Relaxed structures: Fm-3m ZrN(100) on Cmcm TiSi2(010)

5 cells of ZrN(100) on 4 of TiSi2(010), with [031] along [100]; the film is strained by −1.6% and −2.7% in the plane and +0.9% along its normal. The learned potential PET-MAD placed the film on the substrate, for up to three pairs of terminations. DFT then relaxed up to 6 Å on each side of the interface, with the rest of the substrate held and the rest of the film rigid, and the same atoms of each slab alone.

The interface (30 N, 32 Si, 16 Ti and 30 Zr atoms), relaxed in r2SCAN+rVV10:
108
Lattice="7.0448 0 0 0 7.1268 0 0 0 40.32" pbc="T T F"
Si 3.518 0.892 7.449
Si 7.04 0.892 7.449
Si 3.518 4.456 7.449
Si 7.04 4.456 7.449
Si 1.759 2.679 7.464
Si 5.282 2.679 7.464
Si 1.759 6.242 7.464
Si 5.282 6.242 7.464
Ti 1.759 0.892 9.479
Ti 5.281 0.892 9.479
Ti 1.759 4.455 9.479
Ti 5.281 4.455 9.479
Si 3.52 2.674 9.966
Si 7.042 2.674 9.966
Si 3.52 6.238 9.966
Si 7.042 6.238 9.966
Si 0 0.89 11.583
Si 3.522 0.89 11.583
Si 0 4.454 11.583
Si 3.522 4.454 11.583
Ti 1.761 2.673 12.202
Ti 5.284 2.673 12.202
Ti 1.761 6.236 12.202
Ti 5.284 6.236 12.202
Si 1.761 0.891 14.159
Si 5.284 0.891 14.171
Si 3.527 2.675 14.197
Si 7.04 2.677 14.198
Si 1.761 4.454 14.186
Si 5.284 4.454 14.181
Si 3.528 6.232 14.198
Si 7.04 6.233 14.197
Ti 0.047 0.888 16.135
Ti 3.476 0.893 16.135
Ti 3.573 4.458 16.197
Ti 6.994 4.451 16.197
Si 1.779 2.687 16.761
Si 1.745 6.222 16.762
Si 5.302 2.486 16.982
Si 5.265 6.423 16.984
Si 1.761 0.891 18.325
Si 1.763 4.454 18.341
Si 5.283 4.455 18.307
Ti 0.104 2.595 18.854
Ti 3.586 2.782 18.867
Ti 6.982 6.125 18.868
Ti 3.418 6.315 18.858
Si 5.285 0.891 19.545
Zr 1.763 4.454 21.041
Zr 0.402 0.234 21.299
Zr 3.126 1.548 21.301
N 1.006 2.353 21.331
Zr 5.939 3.079 21.31
N 3.841 3.689 21.328
N 6.732 5.22 21.328
Zr 4.632 5.83 21.311
N 2.522 6.556 21.329
N 5.286 0.891 21.509
N 0.361 0.185 23.614
N 3.166 1.596 23.615
Zr 1.047 2.337 23.643
N 5.982 3.038 23.615
Zr 3.854 3.728 23.643
N 1.763 4.454 23.579
Zr 6.717 5.181 23.643
N 4.589 5.87 23.616
Zr 2.48 6.571 23.643
Zr 5.285 0.891 23.673
Zr 0.354 0.178 25.961
N 5.286 0.891 25.961
Zr 3.172 1.604 25.961
N 1.059 2.316 25.961
Zr 5.99 3.029 25.961
N 3.877 3.742 25.961
Zr 1.763 4.454 25.961
N 6.695 5.167 25.961
Zr 4.581 5.88 25.961
N 2.468 6.592 25.961
N 0.354 0.178 28.271
Zr 5.286 0.891 28.271
N 3.172 1.604 28.271
Zr 1.059 2.316 28.271
N 5.99 3.029 28.271
Zr 3.877 3.742 28.271
N 1.763 4.454 28.271
Zr 6.695 5.167 28.271
N 4.581 5.88 28.271
Zr 2.468 6.592 28.271
Zr 0.353 0.177 30.562
N 5.286 0.89 30.595
Zr 3.171 1.602 30.562
N 1.059 2.315 30.595
Zr 5.989 3.027 30.562
N 3.877 3.741 30.595
Zr 1.762 4.453 30.562
N 6.694 5.166 30.595
Zr 4.58 5.878 30.562
N 2.468 6.591 30.595
Zr 5.285 0.891 32.766
Zr 1.059 2.317 32.766
Zr 3.877 3.742 32.766
Zr 6.694 5.168 32.766
Zr 2.467 6.593 32.766
N 0.355 0.179 32.988
N 3.173 1.605 32.988
N 5.991 3.03 32.988
N 1.764 4.455 32.988
N 4.582 5.881 32.988

The strained slab of Fm-3m ZrN(100) alone (30 N and 30 Zr atoms), relaxed in r2SCAN+rVV10:
60
Lattice="7.0448 0 0 0 7.1268 0 0 0 25.6" pbc="T T F"
N 5.291 0.891 6.974
N 1.064 2.316 6.974
N 3.882 3.742 6.974
N 6.7 5.167 6.974
N 2.473 6.592 6.974
Zr 0.36 0.178 7.129
Zr 3.178 1.604 7.129
Zr 5.995 3.029 7.129
Zr 1.769 4.455 7.129
Zr 4.587 5.88 7.129
N 0.36 0.178 9.314
N 3.178 1.604 9.314
N 5.995 3.029 9.314
N 1.768 4.454 9.314
N 4.586 5.88 9.314
Zr 5.291 0.891 9.355
Zr 1.064 2.316 9.355
Zr 3.882 3.741 9.355
Zr 6.7 5.167 9.355
Zr 2.473 6.592 9.355
Zr 0.359 0.178 11.645
N 5.291 0.891 11.645
Zr 3.177 1.603 11.645
N 1.064 2.316 11.645
Zr 5.995 3.029 11.645
N 3.882 3.742 11.645
Zr 1.768 4.454 11.645
N 6.7 5.167 11.645
Zr 4.586 5.88 11.645
N 2.473 6.592 11.645
N 0.359 0.178 13.955
Zr 5.291 0.891 13.955
N 3.177 1.603 13.955
Zr 1.064 2.316 13.955
N 5.995 3.029 13.955
Zr 3.882 3.742 13.955
N 1.768 4.454 13.955
Zr 6.7 5.167 13.955
N 4.586 5.88 13.955
Zr 2.473 6.592 13.955
Zr 0.358 0.177 16.246
Zr 3.176 1.602 16.246
Zr 5.994 3.027 16.246
Zr 1.767 4.453 16.246
Zr 4.585 5.878 16.246
N 5.291 0.89 16.279
N 1.064 2.315 16.279
N 3.882 3.74 16.279
N 6.699 5.166 16.279
N 2.473 6.591 16.279
Zr 5.29 0.891 18.45
Zr 1.064 2.317 18.45
Zr 3.881 3.742 18.45
Zr 6.699 5.168 18.45
Zr 2.473 6.593 18.45
N 0.36 0.179 18.672
N 3.178 1.605 18.672
N 5.996 3.03 18.672
N 1.769 4.455 18.672
N 4.587 5.881 18.672

The interface (30 N, 32 Si, 16 Ti and 30 Zr atoms), relaxed in r2SCAN+rVV10:
108
Lattice="7.0448 0 0 0 7.1268 0 0 0 40.32" pbc="T T F"
Ti 3.519 0.891 7.264
Ti 7.042 0.891 7.264
Ti 3.519 4.454 7.264
Ti 7.042 4.454 7.264
Si 1.758 2.673 7.447
Si 5.28 2.673 7.447
Si 1.758 6.236 7.447
Si 5.28 6.236 7.447
Si 1.76 0.889 9.175
Si 5.283 0.889 9.175
Si 1.76 4.453 9.175
Si 5.283 4.453 9.175
Ti 0.001 2.67 9.843
Ti 3.523 2.67 9.843
Ti 0.001 6.234 9.843
Ti 3.523 6.234 9.843
Si 0 0.891 11.797
Si 3.522 0.891 11.797
Si 1.761 2.673 11.804
Si 5.284 2.673 11.804
Si 0 4.454 11.797
Si 3.522 4.454 11.797
Si 1.761 6.236 11.804
Si 5.284 6.236 11.804
Ti 1.761 0.891 13.784
Ti 5.284 0.891 13.784
Ti 1.761 4.454 13.784
Ti 5.284 4.454 13.784
Si 7.043 2.674 14.338
Si 0.002 6.236 14.338
Si 3.524 2.683 14.362
Si 3.521 6.226 14.362
Si 0 0.892 15.912
Si 3.522 0.892 15.922
Si 0 4.455 15.915
Si 3.522 4.455 15.979
Ti 1.762 2.659 16.524
Ti 5.297 2.678 16.523
Ti 1.747 6.234 16.523
Ti 5.283 6.253 16.523
Si 1.754 0.925 18.543
Si 5.289 0.861 18.544
Si 3.642 2.675 18.601
Si 7.002 2.662 18.595
Si 1.762 4.347 18.568
Si 5.282 4.567 18.567
Si 0.041 6.249 18.594
Si 3.403 6.24 18.599
Zr 3.52 4.463 20.834
Zr 2.108 0.13 21.28
Zr 4.931 1.671 21.275
Zr 0.753 3.042 21.284
Zr 6.287 5.887 21.283
N 7.042 0.9 21.549
N 2.81 2.323 21.546
N 5.629 3.75 21.544
N 1.411 5.179 21.544
N 4.23 6.606 21.546
N 2.107 0.197 23.671
Zr 7.042 0.901 23.724
N 4.933 1.605 23.672
Zr 2.823 2.338 23.725
N 0.694 3.034 23.675
Zr 5.62 3.76 23.725
N 3.52 4.465 23.747
Zr 1.419 5.17 23.726
N 6.345 5.894 23.674
Zr 4.216 6.591 23.725
Zr 2.111 0.188 26.061
N 7.042 0.901 26.061
Zr 4.929 1.614 26.061
N 2.815 2.326 26.061
Zr 0.702 3.039 26.061
N 5.633 3.752 26.061
Zr 3.519 4.464 26.061
N 1.406 5.177 26.061
Zr 6.338 5.89 26.061
N 4.224 6.602 26.061
N 2.111 0.188 28.371
Zr 7.042 0.901 28.371
N 4.929 1.614 28.371
Zr 2.815 2.326 28.371
N 0.702 3.039 28.371
Zr 5.633 3.752 28.371
N 3.519 4.464 28.371
Zr 1.406 5.177 28.371
N 6.338 5.89 28.371
Zr 4.224 6.602 28.371
Zr 2.109 0.187 30.662
N 7.042 0.9 30.695
Zr 4.927 1.612 30.662
N 2.815 2.325 30.695
Zr 0.7 3.037 30.662
N 5.633 3.751 30.695
Zr 3.518 4.463 30.662
N 1.406 5.176 30.695
Zr 6.336 5.888 30.662
N 4.224 6.601 30.695
Zr 7.042 0.901 32.865
Zr 2.815 2.327 32.865
Zr 5.633 3.752 32.865
Zr 1.406 5.178 32.865
Zr 4.224 6.603 32.865
N 2.112 0.189 33.088
N 4.929 1.615 33.088
N 0.703 3.04 33.088
N 3.521 4.465 33.088
N 6.338 5.891 33.088

The interface (30 N, 32 Si, 16 Ti and 30 Zr atoms), relaxed in r2SCAN+rVV10:
108
Lattice="7.0448 0 0 0 7.1268 0 0 0 40.32" pbc="T T F"
Si 1.762 0.889 7.17
Si 5.284 0.889 7.17
Si 1.762 4.452 7.17
Si 5.284 4.452 7.17
Ti 0 2.671 7.76
Ti 3.522 2.671 7.76
Ti 0 6.235 7.76
Ti 3.522 6.235 7.76
Si 0.002 0.893 9.713
Si 3.524 0.893 9.713
Si 1.763 2.675 9.734
Si 5.285 2.675 9.734
Si 0.002 4.457 9.713
Si 3.524 4.457 9.713
Si 1.763 6.238 9.734
Si 5.285 6.238 9.734
Ti 1.761 0.891 11.73
Ti 5.284 0.891 11.73
Ti 1.761 4.454 11.73
Ti 5.284 4.454 11.73
Si 0 2.673 12.302
Si 3.522 2.673 12.302
Si 0 6.236 12.302
Si 3.522 6.236 12.302
Si 0 0.891 13.878
Si 3.522 0.891 13.878
Si 0 4.454 13.878
Si 3.522 4.454 13.878
Ti 5.284 6.236 14.436
Ti 1.761 2.673 14.455
Ti 5.284 2.673 14.454
Ti 1.761 6.236 14.452
Si 1.762 0.883 16.437
Si 1.76 4.463 16.437
Si 5.286 0.879 16.464
Si 3.525 2.673 16.451
Si 7.042 2.673 16.451
Si 5.281 4.467 16.464
Si 3.532 6.239 16.473
Si 7.035 6.233 16.474
Ti 0.001 0.893 18.421
Ti 3.515 0.884 18.412
Ti 0.006 4.461 18.412
Ti 3.522 4.453 18.419
Si 1.761 2.673 18.73
Si 5.283 2.673 18.983
Si 1.76 6.236 18.964
Si 5.282 6.237 19.613
Zr 5.94 1.298 21.353
Zr 4.621 4.05 21.353
Zr 0.403 5.568 21.357
Zr 3.113 6.909 21.356
Zr 1.758 2.675 21.488
N 5.28 6.238 21.581
N 1.023 0.576 21.67
N 3.833 1.935 21.672
N 6.728 3.415 21.671
N 2.493 4.774 21.67
N 5.986 1.249 23.812
N 1.758 2.675 23.83
N 4.575 4.101 23.812
N 0.349 5.523 23.809
Zr 5.28 6.238 23.844
N 3.167 6.953 23.809
Zr 1.037 0.531 23.861
Zr 3.876 1.946 23.861
Zr 6.684 3.403 23.861
Zr 2.479 4.819 23.861
N 1.053 0.537 26.186
Zr 5.985 1.25 26.186
N 3.871 1.962 26.186
Zr 1.758 2.675 26.186
N 6.689 3.388 26.186
Zr 4.576 4.1 26.186
N 2.462 4.813 26.186
Zr 0.349 5.526 26.186
N 5.28 6.238 26.186
Zr 3.167 6.951 26.186
Zr 1.053 0.537 28.496
N 5.985 1.25 28.496
Zr 3.871 1.962 28.496
N 1.758 2.675 28.496
Zr 6.689 3.388 28.496
N 4.576 4.1 28.496
Zr 2.462 4.813 28.496
N 0.349 5.526 28.496
Zr 5.28 6.238 28.496
N 3.167 6.951 28.496
N 1.053 0.536 30.821
Zr 5.983 1.248 30.788
N 3.871 1.961 30.821
Zr 1.756 2.673 30.788
N 6.689 3.386 30.821
Zr 4.574 4.099 30.788
N 2.462 4.812 30.821
Zr 0.347 5.524 30.788
N 5.28 6.237 30.821
Zr 3.165 6.949 30.788
Zr 1.053 0.537 32.991
Zr 3.871 1.963 32.991
Zr 6.689 3.388 32.991
Zr 2.462 4.813 32.991
Zr 5.28 6.239 32.991
N 5.986 1.251 33.214
N 1.759 2.676 33.214
N 4.577 4.101 33.214
N 0.35 5.527 33.214
N 3.168 6.952 33.214
